Relaxed surfaces of Rb2BeH4 (Pnma)

Miller indices refer to the conventional cell with roughly a = 7.8 Å, b = 5.8 Å, c = 10.2 Å. A slab's termination, or an adsorbate's site, needn't be the most stable one. Unless it was free, the lattice is the bulk crystal's, which may come from another functional.

A (001) slab (8 Be, 32 H and 16 Rb atoms), relaxed in r2SCAN:
56
Lattice="5.7721 0 0 0 7.9366 0 0 0 34.7375" pbc="T T F"
Rb 1.443 3.641 7.993
H 3.14 1.518 8.329
H 5.518 1.518 8.329
H 4.329 3.563 8.815
Be 4.329 2.089 8.92
Rb 4.329 6.916 8.905
H 1.443 6.231 9.188
H 4.329 1.646 10.338
Be 1.443 5.871 10.605
Rb 1.443 1.206 10.758
H 1.443 4.424 10.789
H 0.256 6.445 11.247
H 2.63 6.445 11.247
Rb 4.329 4.109 11.636
Rb 4.329 0.135 13.008
H 0.253 2.48 13.332
H 2.633 2.48 13.332
Rb 1.443 5.191 13.85
H 1.443 0.494 13.885
Be 1.443 1.953 13.987
H 4.329 5.521 14.304
H 1.443 2.407 15.381
Be 4.329 5.972 15.697
Rb 4.329 2.732 15.824
H 4.329 7.428 15.799
H 3.139 5.444 16.356
H 5.519 5.444 16.356
Rb 1.443 7.803 16.685
Rb 1.443 3.834 18.052
H 3.139 1.475 18.382
H 5.519 1.475 18.382
H 4.329 3.46 18.939
Rb 4.329 6.7 18.914
Be 4.329 2.004 19.04
H 1.443 6.375 19.357
H 4.329 1.552 20.434
Be 1.443 5.921 20.75
Rb 1.443 1.223 20.888
H 1.443 4.463 20.853
H 0.253 6.448 21.406
H 2.633 6.448 21.406
Rb 4.329 4.104 21.729
Rb 4.329 0.14 23.102
H 0.256 2.476 23.49
H 2.63 2.476 23.49
H 1.443 0.456 23.948
Rb 1.443 5.175 23.979
Be 1.443 1.903 24.133
H 4.329 5.614 24.4
H 1.443 2.263 25.549
Rb 4.329 2.948 25.832
Be 4.329 6.057 25.818
H 4.329 7.531 25.923
H 3.14 5.487 26.408
H 5.518 5.487 26.408
Rb 1.443 7.609 26.745

A (102) slab (12 Be, 48 H and 24 Rb atoms), relaxed in r2SCAN:
84
Lattice="5.7721 0 0 0 18.8164 0 0 0 28.3651" pbc="T T F"
H 4.329 0.746 8.242
Rb 4.329 16.702 8.229
Rb 4.329 3.574 8.508
H 1.443 11.186 8.658
Rb 4.329 11.751 8.667
H 1.443 8.738 8.824
H 1.443 3.679 9.257
Rb 4.329 7.864 9.354
H 3.157 14.35 9.448
H 5.501 14.35 9.448
Be 1.443 10.008 9.517
Be 4.329 0.471 9.673
H 0.22 5.635 9.908
H 2.666 5.635 9.908
H 3.168 18.462 10.001
H 5.49 18.462 10.001
Be 1.443 4.853 10.117
Be 4.329 14.386 10.317
H 0.247 10.078 10.387
H 2.639 10.078 10.387
H 4.329 1.671 10.497
Rb 1.443 16.34 10.667
H 4.329 15.625 11.068
Rb 1.443 1.587 11.175
H 4.329 13.204 11.181
Rb 1.443 12.648 11.399
H 1.443 4.459 11.546
Rb 1.443 7.612 11.81
Rb 4.329 4.506 12.153
H 4.329 7.659 12.403
Rb 4.329 10.501 12.739
Rb 4.329 18.303 12.775
H 1.443 17.762 13.018
H 1.443 15.348 13.242
H 3.137 2.098 13.588
H 5.521 2.098 13.588
H 1.443 10.358 13.665
Be 4.329 7.287 13.827
Rb 4.329 14.596 13.778
Be 1.443 16.631 13.946
H 3.137 6.492 14.097
H 5.521 6.492 14.097
H 0.251 12.324 14.268
H 2.635 12.324 14.268
Be 4.329 2.186 14.419
Be 1.443 11.529 14.538
Rb 1.443 4.221 14.587
H 4.329 8.458 14.7
H 0.251 16.718 14.777
H 2.635 16.718 14.777
H 4.329 3.469 15.123
H 4.329 1.054 15.347
Rb 1.443 0.514 15.59
Rb 1.443 8.316 15.626
H 1.443 11.157 15.962
Rb 1.443 14.31 16.212
Rb 4.329 11.204 16.555
H 4.329 14.357 16.819
Rb 4.329 6.168 16.967
H 1.443 5.612 17.185
Rb 4.329 17.229 17.19
H 1.443 3.192 17.298
Rb 4.329 2.476 17.698
H 1.443 17.145 17.869
Be 1.443 4.43 18.048
H 3.133 8.738 17.978
H 5.526 8.738 17.978
Be 4.329 13.963 18.248
H 0.282 0.354 18.364
H 2.604 0.354 18.364
H 3.106 13.181 18.457
H 5.552 13.181 18.457
Be 1.443 18.345 18.692
Be 4.329 8.808 18.848
H 0.271 4.466 18.917
H 2.615 4.466 18.917
Rb 1.443 10.952 19.011
H 4.329 15.138 19.108
H 4.329 10.079 19.541
Rb 1.443 7.065 19.698
H 4.329 7.631 19.707
Rb 1.443 15.242 19.858
Rb 1.443 2.114 20.136
H 1.443 18.071 20.123

A (111) slab (12 Be, 48 H and 24 Rb atoms), relaxed in r2SCAN:
84
Lattice="9.8136 0 0 3.395 11.1305 0 0 0 28.5923" pbc="T T F"
H 9.795 3.029 8.175
Rb 10.669 6.062 8.287
Rb 2.678 2.676 8.387
H 12.016 8.44 8.871
H 9.683 8.918 8.932
Rb 3.461 11.012 8.901
H 2.942 0.353 9.619
Be 9.356 3.096 9.587
H 5.659 9.216 9.645
H 3.047 5.031 9.689
Be 10.887 8.744 9.73
Rb 5.794 0.527 9.782
H 8.263 2.16 9.87
H 9.007 4.482 9.946
H 4.644 3.274 10.131
H 5.351 5.57 10.162
H 10.507 2.666 10.407
Be 4.263 4.663 10.429
Rb 7.589 7.335 10.365
H 11.221 9.912 10.544
Be 6.063 10.325 10.473
H 10.663 7.597 10.618
Rb 3.769 7.749 11.266
H 7.236 10.047 11.291
H 4.94 10.665 11.349
H 3.946 4.726 11.858
Rb 6.927 3.995 12.015
Rb 10.906 5.035 12.036
Rb 3.226 1.88 12.253
Rb 9.059 0.82 12.443
H 6.176 1.092 12.477
H 8.631 6.437 12.994
Rb 9.86 9.178 12.999
H 6.335 7.029 13.077
H 2.933 9.456 13.846
Be 5.885 1.173 13.902
H 9.556 3.186 13.932
Be 7.515 6.738 13.888
H 2.291 7.17 13.857
Rb 5.817 9.702 13.968
H 4.757 0.305 14.216
H 5.513 2.552 14.218
H 1.277 1.364 14.375
H 2.033 3.61 14.376
Rb 4.368 5.345 14.624
H 7.048 0.73 14.66
Be 0.905 2.742 14.69
H 7.252 5.59 14.746
H 7.894 7.876 14.735
Be 2.67 8.308 14.705
H 3.85 8.017 15.515
Rb 10.138 5.868 15.593
H 11.368 8.609 15.598
H 10.428 2.823 16.115
Rb 7.545 3.096 16.15
Rb 3.564 2.036 16.339
Rb 9.093 10.012 16.556
Rb 13.072 11.051 16.578
H 6.239 10.32 16.734
H 5.245 4.381 17.244
H 2.949 4.999 17.301
Rb 6.416 7.297 17.326
H 8.778 5.134 18.048
H 9.336 7.449 17.974
Be 4.122 4.721 18.119
H 6.097 1.25 18.185
Rb 2.596 7.711 18.228
Be 5.922 10.383 18.164
H 4.834 9.476 18.43
H 2.146 0.642 18.462
H 10.992 10.564 18.646
H 8.34 1.756 18.723
Rb 10.809 3.388 18.811
H 4.526 5.83 18.948
Be 9.112 6.302 18.863
H 7.138 10.015 18.903
Be 7.248 0.82 19.005
H 3.848 3.563 18.974
Rb 6.724 4.034 19.691
H 10.316 6.128 19.661
H 7.982 6.606 19.721
Rb 4.112 1.239 20.206
Rb 9.33 8.984 20.305
H 6.808 0.886 20.417

A (011) slab (12 Be, 48 H and 24 Rb atoms), relaxed in r2SCAN:
84
Lattice="7.9366 0 0 0 11.6368 0 0 0 30.2559" pbc="T T F"
Rb 4.181 0.507 8.116
Rb 7.724 6.326 8.116
H 6.54 1.723 8.636
H 5.365 7.542 8.636
H 6.54 4.08 8.698
H 5.365 9.899 8.698
Be 6.013 2.889 9.322
Be 5.892 8.708 9.322
H 4.544 2.901 9.363
H 7.361 8.719 9.363
H 1.749 0.021 9.491
Rb 1.225 2.968 9.458
H 2.22 5.84 9.491
Rb 2.743 8.787 9.458
H 6.501 2.845 10.703
Rb 5.026 5.623 10.741
H 5.404 8.664 10.703
Rb 6.879 11.442 10.741
Be 1.815 5.795 10.899
Be 2.153 11.613 10.899
H 0.367 5.706 10.956
H 3.602 11.524 10.956
H 2.395 4.612 11.535
H 1.574 10.431 11.535
H 1.635 1.162 11.584
H 2.333 6.98 11.584
Rb 4.169 2.301 12.317
Rb 7.736 8.119 12.317
Rb 0.094 3.525 12.995
Rb 3.874 9.344 12.995
H 6.5 1.207 13.638
H 5.471 4.655 13.608
H 5.405 7.026 13.638
H 6.433 10.473 13.608
Be 5.969 0.032 14.314
Rb 1.253 0.135 14.328
Be 5.936 5.851 14.314
Rb 2.716 5.954 14.328
H 4.512 0.115 14.361
H 7.392 5.933 14.361
H 2.513 2.962 14.575
H 1.455 8.781 14.575
H 5.423 5.811 15.681
H 6.482 11.63 15.681
H 0.544 2.84 15.895
Rb 5.221 2.82 15.928
Be 2.001 2.923 15.942
Rb 6.684 8.638 15.928
Be 1.968 8.741 15.942
H 3.424 8.659 15.895
H 2.532 1.748 16.618
H 2.465 4.119 16.648
H 1.437 7.566 16.618
H 1.503 9.938 16.648
Rb 7.842 5.248 17.261
Rb 4.063 11.067 17.261
Rb 0.201 0.654 17.939
Rb 3.768 6.473 17.939
H 5.603 1.794 18.672
H 5.542 4.161 18.721
H 6.302 7.612 18.672
H 6.363 9.98 18.721
H 7.57 3.068 19.3
H 4.335 8.886 19.3
Be 6.121 2.979 19.357
Be 5.784 8.798 19.357
Rb 2.911 3.15 19.515
Rb 1.058 8.969 19.515
H 2.533 0.11 19.553
H 1.436 5.928 19.553
H 5.717 2.934 20.765
Rb 6.711 5.805 20.798
H 6.188 8.752 20.765
Rb 5.194 11.624 20.798
H 0.576 0.054 20.893
Be 2.044 0.066 20.934
Be 1.924 5.884 20.934
H 3.393 5.873 20.893
H 2.572 1.232 21.62
H 1.397 4.693 21.558
H 1.396 7.051 21.62
H 2.571 10.512 21.558
Rb 0.213 2.448 22.14
Rb 3.755 8.266 22.14
